Relaxed structures: Amm2 BaTiO3(100) on Fm-3m Xe(100)

5 cells of BaTiO3(100) on 4 of Xe(100), with [01-3] along [011]; the film is strained by −3.4% and −3.7% in the plane and +6.4% along its normal. The learned potential PET-MAD placed the film on the substrate, for up to three pairs of terminations. DFT then relaxed up to 6 Å on each side of the interface, with the rest of the substrate held and the rest of the film rigid, and the same atoms of each slab alone.

The interface (25 Ba, 75 O, 25 Ti and 24 Xe atoms), relaxed in r2SCAN+rVV10:
149
Lattice="8.6563 0 0 0 8.6563 0 0 0 51.2" pbc="T T F"
Xe 2.141 2.17 6.782
Xe 6.469 2.17 6.782
Xe 2.141 6.498 6.782
Xe 6.469 6.498 6.782
Xe 4.317 4.323 9.94
Xe 8.645 4.323 9.94
Xe 4.317 8.651 9.94
Xe 8.645 8.651 9.94
Xe 2.164 2.164 13.06
Xe 6.492 2.164 13.06
Xe 2.164 6.492 13.06
Xe 6.492 6.492 13.06
Xe 0 0 16.12
Xe 4.328 0 16.12
Xe 0 4.328 16.12
Xe 4.328 4.328 16.12
Xe 6.501 6.507 19.13
Xe 2.199 2.204 19.155
Xe 6.483 2.207 19.157
Xe 2.191 6.503 19.151
Xe 0.023 8.65 22.017
Xe 4.369 0.083 22.239
Xe 0.025 4.304 22.239
Xe 4.367 4.468 22.241
O 5.986 0.675 25.723
Ba 3.385 1.542 25.739
O 0.792 2.408 25.723
Ba 6.853 3.268 25.733
O 4.257 4.136 25.731
Ba 1.663 5.006 25.738
O 7.717 5.865 25.722
Ba 5.125 6.735 25.733
O 2.529 7.599 25.722
Ba 8.585 8.463 25.758
Ti 5.986 0.675 27.618
Ti 0.794 2.408 27.619
Ti 4.258 4.137 27.622
Ti 7.718 5.866 27.618
Ti 2.528 7.598 27.619
O 1.66 0.674 27.711
O 7.718 1.54 27.717
O 5.121 2.404 27.712
O 2.524 3.271 27.718
O 8.583 4.136 27.711
O 5.989 5.001 27.717
O 3.392 5.868 27.713
O 0.795 6.731 27.715
O 6.851 7.597 27.711
O 4.257 8.464 27.715
O 5.983 0.673 29.849
Ba 3.395 1.541 29.773
O 0.789 2.405 29.849
Ba 6.858 3.272 29.773
O 4.252 4.136 29.849
Ba 1.664 5.004 29.773
O 7.715 5.867 29.849
Ba 5.127 6.735 29.773
O 2.521 7.599 29.849
Ba 8.589 8.466 29.773
Ti 6.013 0.682 31.718
Ti 0.819 2.414 31.718
Ti 4.282 4.145 31.718
Ti 7.745 5.876 31.718
Ti 2.551 7.607 31.718
O 1.609 0.655 31.923
O 7.692 1.51 31.926
O 5.072 2.387 31.923
O 2.498 3.241 31.926
O 8.534 4.118 31.923
O 5.961 4.972 31.926
O 3.34 5.849 31.923
O 0.767 6.704 31.926
O 6.803 7.58 31.923
O 4.229 8.435 31.926
Ba 3.389 1.538 33.916
Ba 6.851 3.269 33.916
Ba 1.658 5 33.916
Ba 5.12 6.731 33.916
Ba 8.582 8.463 33.916
O 5.975 0.667 34.12
O 0.781 2.398 34.12
O 4.244 4.129 34.12
O 7.706 5.86 34.12
O 2.512 7.592 34.12
Ti 6.013 0.682 35.944
Ti 0.819 2.414 35.944
Ti 4.282 4.145 35.944
Ti 7.745 5.876 35.944
Ti 2.551 7.607 35.944
O 1.609 0.655 36.148
O 5.072 2.387 36.148
O 8.534 4.118 36.148
O 3.34 5.849 36.148
O 6.803 7.58 36.148
O 7.692 1.51 36.151
O 2.498 3.241 36.151
O 5.961 4.972 36.151
O 0.767 6.704 36.151
O 4.229 8.435 36.151
Ba 3.389 1.538 38.141
Ba 6.851 3.269 38.141
Ba 1.658 5 38.141
Ba 5.12 6.731 38.141
Ba 8.582 8.463 38.141
O 5.975 0.667 38.345
O 0.781 2.398 38.345
O 4.244 4.129 38.345
O 7.706 5.86 38.345
O 2.512 7.592 38.345
Ti 5.993 0.675 40.212
Ti 0.799 2.406 40.212
Ti 4.261 4.137 40.212
Ti 7.724 5.869 40.212
Ti 2.53 7.6 40.212
O 1.636 0.658 40.326
O 7.701 1.526 40.328
O 5.099 2.39 40.326
O 2.507 3.257 40.328
O 8.561 4.121 40.326
O 5.97 4.988 40.328
O 3.367 5.852 40.326
O 0.776 6.72 40.328
O 6.83 7.583 40.326
O 4.238 8.451 40.328
O 5.974 0.664 42.419
Ba 3.386 1.532 42.395
O 0.781 2.396 42.419
Ba 6.849 3.263 42.395
O 4.243 4.127 42.419
Ba 1.655 4.995 42.395
O 7.706 5.858 42.419
Ba 5.117 6.726 42.395
O 2.512 7.589 42.419
Ba 8.58 8.457 42.395
Ti 5.993 0.672 44.278
Ti 0.799 2.404 44.278
Ti 4.261 4.135 44.278
Ti 7.724 5.866 44.278
Ti 2.53 7.598 44.278
O 1.63 0.652 44.449
O 7.689 1.518 44.45
O 5.093 2.384 44.449
O 2.495 3.249 44.45
O 8.555 4.115 44.449
O 5.958 4.981 44.45
O 3.361 5.846 44.449
O 0.764 6.712 44.45
O 6.824 7.577 44.449
O 4.226 8.443 44.45

The strained slab of Amm2 BaTiO3(100) alone (25 Ba, 75 O and 25 Ti atoms), relaxed in r2SCAN+rVV10:
125
Lattice="8.6563 0 0 0 8.6563 0 0 0 32" pbc="T T F"
O 5.993 0.674 6.634
Ba 3.396 1.54 6.596
O 0.799 2.406 6.634
Ba 6.859 3.272 6.596
O 4.261 4.137 6.634
Ba 1.665 5.003 6.596
O 7.724 5.868 6.634
Ba 5.128 6.734 6.596
O 2.53 7.599 6.634
Ba 8.59 8.466 6.596
Ti 5.994 0.675 8.504
Ti 0.8 2.406 8.504
Ti 4.263 4.138 8.504
Ti 7.725 5.869 8.504
Ti 2.531 7.6 8.504
O 1.664 0.674 8.611
O 7.724 1.54 8.615
O 5.126 2.405 8.611
O 2.53 3.271 8.615
O 8.589 4.137 8.611
O 5.992 5.002 8.615
O 3.395 5.868 8.611
O 0.799 6.734 8.615
O 6.857 7.599 8.611
O 4.261 8.465 8.615
Ba 3.401 1.542 10.668
Ba 6.863 3.273 10.668
Ba 1.669 5.005 10.668
Ba 5.132 6.736 10.668
Ba 8.594 8.467 10.668
O 5.988 0.674 10.755
O 0.795 2.405 10.755
O 4.257 4.137 10.755
O 7.72 5.868 10.755
O 2.526 7.599 10.755
Ti 6.019 0.683 12.617
Ti 0.825 2.415 12.617
Ti 4.288 4.146 12.617
Ti 7.75 5.877 12.617
Ti 2.556 7.609 12.617
O 1.615 0.657 12.822
O 7.698 1.511 12.825
O 5.077 2.388 12.822
O 2.504 3.242 12.825
O 8.54 4.119 12.822
O 5.966 4.974 12.825
O 3.346 5.851 12.822
O 0.773 6.705 12.825
O 6.809 7.582 12.822
O 4.235 8.436 12.825
Ba 3.394 1.539 14.815
Ba 6.857 3.27 14.815
Ba 1.663 5.001 14.815
Ba 5.126 6.733 14.815
Ba 8.588 8.464 14.815
O 5.981 0.668 15.019
O 0.787 2.399 15.019
O 4.249 4.13 15.019
O 7.712 5.862 15.019
O 2.518 7.593 15.019
Ti 6.019 0.683 16.843
Ti 0.825 2.415 16.843
Ti 4.288 4.146 16.843
Ti 7.75 5.877 16.843
Ti 2.556 7.609 16.843
O 1.615 0.657 17.047
O 5.077 2.388 17.047
O 8.54 4.119 17.047
O 3.346 5.851 17.047
O 6.809 7.582 17.047
O 7.698 1.511 17.051
O 2.504 3.242 17.051
O 5.966 4.974 17.051
O 0.773 6.705 17.051
O 4.235 8.436 17.051
Ba 3.394 1.539 19.04
Ba 6.857 3.27 19.04
Ba 1.663 5.001 19.04
Ba 5.126 6.733 19.04
Ba 8.588 8.464 19.04
O 5.981 0.668 19.244
O 0.787 2.399 19.244
O 4.249 4.13 19.244
O 7.712 5.862 19.244
O 2.518 7.593 19.244
Ti 5.999 0.676 21.111
Ti 0.805 2.407 21.111
Ti 4.267 4.139 21.111
Ti 7.73 5.87 21.111
Ti 2.536 7.601 21.111
O 1.642 0.659 21.225
O 7.707 1.527 21.228
O 5.104 2.391 21.225
O 2.513 3.258 21.228
O 8.567 4.122 21.225
O 5.975 4.989 21.228
O 3.373 5.853 21.225
O 0.781 6.721 21.228
O 6.836 7.585 21.225
O 4.244 8.452 21.228
O 5.98 0.665 23.319
Ba 3.392 1.533 23.294
O 0.786 2.397 23.319
Ba 6.854 3.264 23.294
O 4.249 4.128 23.319
Ba 1.661 4.996 23.294
O 7.711 5.859 23.319
Ba 5.123 6.727 23.294
O 2.518 7.59 23.319
Ba 8.586 8.458 23.294
Ti 5.998 0.674 25.177
Ti 0.805 2.405 25.177
Ti 4.267 4.136 25.177
Ti 7.73 5.867 25.177
Ti 2.536 7.599 25.177
O 1.636 0.653 25.348
O 7.695 1.519 25.349
O 5.098 2.385 25.348
O 2.501 3.251 25.349
O 8.561 4.116 25.348
O 5.963 4.982 25.349
O 3.367 5.847 25.348
O 0.77 6.713 25.349
O 6.83 7.579 25.348
O 4.232 8.444 25.349

The interface (25 Ba, 75 O, 25 Ti and 24 Xe atoms), relaxed in r2SCAN+rVV10:
149
Lattice="8.6563 0 0 0 8.6563 0 0 0 51.2" pbc="T T F"
Xe 2.141 2.17 6.805
Xe 6.469 2.17 6.805
Xe 2.141 6.498 6.805
Xe 6.469 6.498 6.805
Xe 4.317 4.323 9.963
Xe 8.645 4.323 9.963
Xe 4.317 8.651 9.963
Xe 8.645 8.651 9.963
Xe 2.164 2.164 13.083
Xe 6.492 2.164 13.083
Xe 2.164 6.492 13.083
Xe 6.492 6.492 13.083
Xe 0 0 16.143
Xe 4.328 0 16.143
Xe 0 4.328 16.143
Xe 4.328 4.328 16.143
Xe 6.501 2.137 19.091
Xe 2.181 6.5 19.065
Xe 6.478 6.511 19.342
Xe 2.163 2.158 19.46
Xe 7.965 0.462 22.605
Xe 4.99 3.87 22.603
Xe 0.443 5.002 22.593
Xe 3.853 7.979 22.617
O 3.014 0.466 25.84
O 0.425 1.327 25.84
O 6.479 2.192 25.814
O 3.878 3.054 25.843
O 1.287 3.918 25.842
O 7.34 4.785 25.822
O 4.745 5.661 25.82
O 2.152 6.517 25.814
O 8.213 7.38 25.823
O 5.62 8.253 25.822
Ti 7.354 0.432 25.924
Ti 5.629 3.893 25.925
Ti 0.432 5.63 25.925
Ti 3.894 7.354 25.923
Ti 2.162 2.166 25.953
Ba 4.757 1.313 27.769
Ba 8.216 3.046 27.771
Ba 3.026 4.779 27.771
Ba 6.486 6.508 27.766
Ba 1.293 8.238 27.77
O 7.35 0.451 27.854
O 2.157 2.183 27.872
O 5.622 3.915 27.853
O 0.426 5.647 27.854
O 3.89 7.375 27.853
Ti 7.353 0.455 29.846
Ti 5.622 3.918 29.847
Ti 0.428 5.649 29.846
Ti 3.891 7.38 29.846
O 3.024 0.448 29.911
O 0.425 1.314 29.912
Ti 2.16 2.186 29.851
O 6.486 2.18 29.909
O 3.889 3.047 29.911
O 1.291 3.912 29.911
O 7.351 4.778 29.909
O 4.755 5.643 29.909
O 2.157 6.509 29.909
O 8.216 7.374 29.909
O 5.62 8.239 29.908
Ba 4.76 1.32 31.878
Ba 8.222 3.051 31.878
Ba 3.028 4.782 31.878
Ba 6.491 6.514 31.878
Ba 1.297 8.245 31.878
O 7.346 0.449 32.082
O 2.152 2.18 32.082
O 5.614 3.912 32.082
O 0.421 5.643 32.082
O 3.883 7.374 32.082
Ti 7.384 0.465 33.906
Ti 2.19 2.196 33.906
Ti 5.653 3.927 33.906
Ti 0.459 5.659 33.906
Ti 3.921 7.39 33.906
O 2.98 0.438 34.111
O 0.407 1.292 34.114
O 6.442 2.169 34.111
O 3.869 3.024 34.114
O 1.249 3.9 34.111
O 7.332 4.755 34.114
O 4.711 5.632 34.111
O 2.138 6.486 34.114
O 8.174 7.363 34.111
O 5.6 8.217 34.114
Ba 4.76 1.32 36.104
Ba 8.222 3.051 36.104
Ba 3.028 4.782 36.104
Ba 6.491 6.514 36.104
Ba 1.297 8.245 36.104
O 7.346 0.449 36.307
O 2.152 2.18 36.307
O 5.614 3.912 36.307
O 0.421 5.643 36.307
O 3.883 7.374 36.307
Ti 7.384 0.465 38.131
Ti 2.19 2.196 38.131
Ti 5.653 3.927 38.131
Ti 0.459 5.659 38.131
Ti 3.921 7.39 38.131
O 2.98 0.438 38.336
O 0.407 1.292 38.339
O 6.442 2.169 38.336
O 3.869 3.024 38.339
O 1.249 3.9 38.336
O 7.332 4.755 38.339
O 4.711 5.632 38.336
O 2.138 6.486 38.339
O 8.174 7.363 38.336
O 5.6 8.217 38.339
Ba 4.75 1.311 40.321
Ba 8.213 3.043 40.321
Ba 3.019 4.774 40.321
Ba 6.481 6.505 40.321
Ba 1.288 8.236 40.321
O 7.338 0.448 40.4
O 2.144 2.18 40.4
O 5.607 3.911 40.4
O 0.413 5.642 40.4
O 3.875 7.373 40.4
O 3.011 0.444 42.427
Ti 7.343 0.444 42.385
O 0.415 1.31 42.426
Ti 2.149 2.175 42.385
O 6.473 2.176 42.427
O 3.877 3.041 42.426
O 1.28 3.907 42.427
Ti 5.611 3.907 42.385
O 7.34 4.772 42.426
Ti 0.417 5.638 42.385
O 4.742 5.638 42.427
O 2.146 6.504 42.426
Ti 3.88 7.369 42.385
O 8.205 7.369 42.427
O 5.609 8.235 42.426
O 7.341 0.446 44.4
Ba 4.751 1.312 44.367
O 2.147 2.177 44.4
Ba 8.214 3.043 44.367
O 5.609 3.908 44.4
Ba 3.02 4.774 44.367
O 0.416 5.639 44.4
Ba 6.482 6.506 44.367
O 3.878 7.371 44.4
Ba 1.288 8.237 44.367

The strained slab of Amm2 BaTiO3(100) alone (25 Ba, 75 O and 25 Ti atoms), relaxed in r2SCAN+rVV10:
125
Lattice="8.6563 0 0 0 8.6563 0 0 0 32" pbc="T T F"
O 3.011 0.407 6.711
O 0.409 1.274 6.71
O 6.473 2.138 6.711
O 3.872 3.005 6.71
O 1.28 3.869 6.711
O 7.334 4.737 6.71
O 4.742 5.601 6.711
O 2.141 6.468 6.71
O 8.205 7.332 6.711
O 5.603 8.199 6.71
Ti 7.368 0.501 6.821
Ti 2.174 2.232 6.821
Ti 5.636 3.963 6.821
Ti 0.443 5.695 6.821
Ti 3.905 7.426 6.821
O 7.351 0.452 8.747
Ba 4.757 1.326 8.663
O 2.158 2.183 8.747
Ba 8.22 3.057 8.663
O 5.62 3.914 8.747
Ba 3.026 4.788 8.663
O 0.426 5.646 8.747
Ba 6.489 6.52 8.663
O 3.889 7.377 8.747
Ba 1.295 8.251 8.663
Ti 7.354 0.46 10.739
Ti 2.16 2.191 10.739
Ti 5.623 3.922 10.739
Ti 0.429 5.654 10.739
Ti 3.892 7.385 10.739
O 3.023 0.453 10.799
O 0.427 1.318 10.8
O 6.485 2.185 10.799
O 3.89 3.049 10.8
O 1.292 3.916 10.799
O 7.353 4.781 10.8
O 4.754 5.647 10.799
O 2.159 6.512 10.8
O 8.217 7.378 10.799
O 5.621 8.243 10.8
Ba 4.76 1.325 12.768
Ba 8.223 3.056 12.768
Ba 3.029 4.787 12.768
Ba 6.492 6.519 12.768
Ba 1.298 8.25 12.768
O 7.346 0.454 12.972
O 2.153 2.185 12.972
O 5.615 3.916 12.972
O 0.421 5.648 12.972
O 3.884 7.379 12.972
Ti 7.385 0.469 14.795
Ti 2.191 2.201 14.795
Ti 5.654 3.932 14.795
Ti 0.46 5.663 14.795
Ti 3.922 7.395 14.795
O 2.981 0.443 15
O 0.407 1.297 15.003
O 6.443 2.174 15
O 3.87 3.028 15.003
O 1.25 3.905 15
O 7.332 4.76 15.003
O 4.712 5.636 15
O 2.139 6.491 15.003
O 8.175 7.368 15
O 5.601 8.222 15.003
Ba 4.76 1.325 16.993
Ba 8.223 3.056 16.993
Ba 3.029 4.787 16.993
Ba 6.492 6.519 16.993
Ba 1.298 8.25 16.993
O 7.346 0.454 17.197
O 2.153 2.185 17.197
O 5.615 3.916 17.197
O 0.421 5.648 17.197
O 3.884 7.379 17.197
Ti 7.385 0.469 19.021
Ti 2.191 2.201 19.021
Ti 5.654 3.932 19.021
Ti 0.46 5.663 19.021
Ti 3.922 7.395 19.021
O 2.981 0.443 19.225
O 0.407 1.297 19.229
O 6.443 2.174 19.225
O 3.87 3.028 19.229
O 1.25 3.905 19.225
O 7.332 4.76 19.229
O 4.712 5.636 19.225
O 2.139 6.491 19.229
O 8.175 7.368 19.225
O 5.601 8.222 19.229
Ba 4.751 1.316 21.211
Ba 8.214 3.047 21.211
Ba 3.02 4.779 21.211
Ba 6.482 6.51 21.211
Ba 1.289 8.241 21.211
O 7.339 0.453 21.289
O 2.145 2.184 21.289
O 5.608 3.916 21.289
O 0.414 5.647 21.289
O 3.876 7.378 21.289
O 3.012 0.449 23.316
Ti 7.343 0.449 23.274
O 0.416 1.315 23.316
Ti 2.15 2.18 23.274
O 6.474 2.18 23.316
O 3.878 3.046 23.316
O 1.28 3.912 23.316
Ti 5.612 3.911 23.274
O 7.341 4.777 23.316
Ti 0.418 5.643 23.274
O 4.743 5.643 23.316
O 2.147 6.508 23.316
Ti 3.881 7.374 23.274
O 8.206 7.374 23.316
O 5.609 8.24 23.316
O 7.342 0.45 25.29
Ba 4.752 1.317 25.256
O 2.148 2.182 25.29
Ba 8.214 3.048 25.256
O 5.61 3.913 25.29
Ba 3.021 4.779 25.256
O 0.416 5.644 25.29
Ba 6.483 6.511 25.256
O 3.879 7.375 25.29
Ba 1.289 8.242 25.256
